Relaxed structures: Fm-3m ZrC(100) on P212121 BaGeO3(001)

7 cells of ZrC(100) on 3 of BaGeO3(001), with [013] along [110]; the film is strained by +3.1% and −1.7% in the plane and +0.0% along its normal. The learned potential PET-MAD placed the film on the substrate, for up to three pairs of terminations. DFT then relaxed up to 6 Å on each side of the interface, with the rest of the substrate held and the rest of the film rigid, and the same atoms of each slab alone.

The interface (18 Ba, 35 C, 18 Ge, 54 O and 35 Zr atoms), relaxed in r2SCAN+rVV10:
160
Lattice="4.5937 5.7 0 -9.1875 5.7 0 0 0 43.2" pbc="T T F"
O -8.109 5.239 7.139
O -3.515 5.239 7.139
O 1.078 5.239 7.139
Ba -1.291 1.008 7.542
Ba -5.884 6.708 7.542
Ba -1.291 6.708 7.542
O -3.519 2.298 8.07
O 1.075 2.298 8.07
O -3.519 7.998 8.07
Ge -3.809 3.985 8.253
Ge 0.784 3.985 8.253
Ge -3.809 9.685 8.253
O -5.606 4.011 8.592
O -1.013 4.011 8.592
O -5.606 9.711 8.592
O -3.312 4.425 9.954
O 1.281 4.425 9.954
O -3.312 10.125 9.954
Ge -6.128 4.561 10.222
Ge -1.535 4.561 10.222
Ge 3.059 4.561 10.222
O -5.834 6.267 10.306
O -1.24 6.267 10.306
O 3.354 6.267 10.306
Ba 0.997 1.796 11.026
Ba -3.597 7.497 11.026
Ba 0.997 7.497 11.026
O -1.189 3.496 11.526
O -5.782 9.196 11.526
O -1.189 9.196 11.526
O -8.018 6.344 13.4
O -3.424 6.344 13.4
O 1.17 6.344 13.4
Ba -5.634 4.665 13.877
Ba -1.04 4.665 13.877
Ba 3.554 4.665 13.877
O -3.398 3.449 14.531
O 1.196 3.449 14.531
O -3.398 9.149 14.531
Ge -7.7 7.454 14.68
Ge -3.106 7.454 14.68
Ge 1.488 7.454 14.68
O -1.322 1.648 14.997
O -5.915 7.348 14.997
O -1.322 7.348 14.997
O -8.212 6.902 16.322
O -3.618 6.902 16.322
O 0.975 6.902 16.322
Ge -0.809 1.097 16.639
Ge -5.403 6.797 16.639
Ge -0.809 6.797 16.639
O -5.695 5.101 16.788
O -1.101 5.101 16.788
O 3.493 5.101 16.788
Ba -3.337 3.885 17.442
Ba 1.257 3.885 17.442
Ba -3.337 9.585 17.442
O -1.127 2.206 17.919
O -5.721 7.906 17.919
O -1.127 7.906 17.919
O -3.586 5.071 19.743
O 1.293 4.998 19.765
O -3.513 10.593 20.081
Ba -1.235 0.933 20.169
Ba -5.926 6.571 20.202
Ba -1.356 6.844 20.367
O -3.33 2.262 20.794
O 1.081 2.282 20.96
Ge -3.707 3.928 21.028
Ge 0.817 3.983 21.07
O -3.753 7.868 21.124
O -0.944 4.21 21.314
Ge -3.856 9.561 21.429
O -5.46 3.753 21.515
O -5.483 10.107 21.966
O -3.142 4.619 22.569
O 1.197 4.688 22.681
O -5.986 6.199 22.786
Ge -1.377 4.674 23.033
Ge -5.929 4.504 23.098
O -3.078 9.755 23.07
O -1.193 6.381 23.21
Ge 2.752 4.377 23.514
Ba 0.746 1.357 23.655
Ba 1.099 7.589 23.738
Ba -3.838 7.109 23.825
O -1.123 3.376 24.146
O 3.069 5.861 24.34
O -6.465 8.584 24.345
O -4.977 4.003 24.426
C 0.298 1.428 26.63
C -3.077 2.221 26.617
Zr -1.074 3.491 26.553
Zr -4.416 4.278 26.61
Zr 2.871 5.907 26.639
C 0.881 4.721 26.672
C -2.431 5.503 26.664
C -5.661 6.32 26.685
Zr -6.904 8.332 26.652
Zr -7.635 5.062 26.823
Zr -0.455 6.705 26.816
C -1.785 8.718 26.795
C -4.942 9.556 26.766
Zr -3.684 7.538 26.927
Zr 0.226 1.45 28.992
Zr -3.02 2.245 28.994
C -1.08 3.45 28.966
C -4.353 4.265 29.01
Zr 0.903 4.666 28.989
C -7.634 5.103 29.022
Zr -2.393 5.449 29.03
C 2.868 5.912 28.996
C -0.416 6.707 29.007
C -6.985 8.361 29.006
Zr -5.048 9.591 29.045
Zr -5.673 6.303 29.051
C -3.704 7.514 29.071
Zr -1.699 8.757 29.062
C 0.238 1.423 31.369
C -3.043 2.237 31.369
Zr -1.075 3.458 31.369
Zr -4.356 4.272 31.369
C 0.894 4.68 31.369
Zr -7.637 5.087 31.369
C -2.387 5.494 31.369
Zr 2.863 5.901 31.369
C -5.668 6.308 31.369
Zr -0.419 6.715 31.369
Zr -3.7 7.53 31.369
Zr -6.981 8.344 31.369
C -1.731 8.751 31.369
C -5.012 9.565 31.369
Zr 0.236 1.424 33.685
Zr -3.045 2.238 33.685
C -1.077 3.458 33.723
C -4.359 4.272 33.723
Zr 0.892 4.681 33.685
C -7.64 5.086 33.723
Zr -2.389 5.495 33.685
C 2.86 5.9 33.723
Zr -5.67 6.31 33.685
C -0.421 6.715 33.723
C -3.703 7.529 33.723
C -6.984 8.343 33.723
Zr -1.733 8.752 33.685
Zr -5.014 9.567 33.685
C 0.236 1.42 36.044
C -3.045 2.235 36.044
Zr -1.078 3.458 35.971
Zr -4.359 4.272 35.971
C 0.892 4.677 36.044
Zr -7.641 5.086 35.971
C -2.389 5.492 36.044
Zr 2.859 5.901 35.971
C -5.67 6.306 36.044
Zr -0.422 6.715 35.971
Zr -3.703 7.529 35.971
Zr -6.984 8.344 35.971
C -1.733 8.749 36.044
C -5.014 9.563 36.044

The strained slab of Fm-3m ZrC(100) alone (35 C and 35 Zr atoms), relaxed in r2SCAN+rVV10:
70
Lattice="4.5937 5.7 0 -9.1875 5.7 0 0 0 22.4" pbc="T T F"
C 0.222 1.401 6.55
C -3.06 2.215 6.55
C 0.878 4.658 6.55
C -2.403 5.473 6.55
C -5.685 6.287 6.55
C -1.747 8.73 6.55
C -5.028 9.544 6.55
Zr -1.091 3.438 6.59
Zr -4.372 4.252 6.59
Zr -7.654 5.066 6.59
Zr 2.846 5.881 6.59
Zr -0.435 6.695 6.59
Zr -3.716 7.509 6.59
Zr -6.997 8.323 6.59
C -1.091 3.437 8.838
C -4.372 4.252 8.838
C -7.653 5.066 8.838
C 2.846 5.88 8.838
C -0.435 6.695 8.838
C -3.716 7.509 8.838
C -6.997 8.323 8.838
Zr 0.222 1.402 8.864
Zr -3.06 2.216 8.864
Zr 0.878 4.659 8.864
Zr -2.404 5.473 8.864
Zr -5.685 6.288 8.864
Zr -1.747 8.731 8.864
Zr -5.028 9.545 8.864
C 0.221 1.402 11.201
C -3.06 2.216 11.201
Zr -1.091 3.438 11.201
Zr -4.372 4.252 11.201
C 0.878 4.659 11.201
Zr -7.654 5.066 11.201
C -2.404 5.473 11.201
Zr 2.846 5.881 11.201
C -5.685 6.288 11.201
Zr -0.435 6.695 11.201
Zr -3.716 7.509 11.201
Zr -6.997 8.323 11.201
C -1.747 8.731 11.201
C -5.029 9.545 11.201
Zr 0.22 1.403 13.518
Zr -3.062 2.218 13.518
Zr 0.876 4.66 13.518
Zr -2.405 5.475 13.518
Zr -5.687 6.289 13.518
Zr -1.749 8.732 13.518
Zr -5.03 9.546 13.518
C -1.094 3.437 13.555
C -4.375 4.251 13.555
C -7.656 5.066 13.555
C 2.843 5.88 13.555
C -0.438 6.694 13.555
C -3.719 7.508 13.555
C -7 8.323 13.555
Zr -1.094 3.437 15.804
Zr -4.376 4.252 15.804
Zr -7.657 5.066 15.804
Zr 2.843 5.88 15.804
Zr -0.438 6.695 15.804
Zr -3.719 7.509 15.804
Zr -7.001 8.323 15.804
C 0.22 1.4 15.876
C -3.061 2.214 15.876
C 0.876 4.657 15.876
C -2.405 5.471 15.876
C -5.686 6.285 15.876
C -1.749 8.728 15.876
C -5.03 9.543 15.876
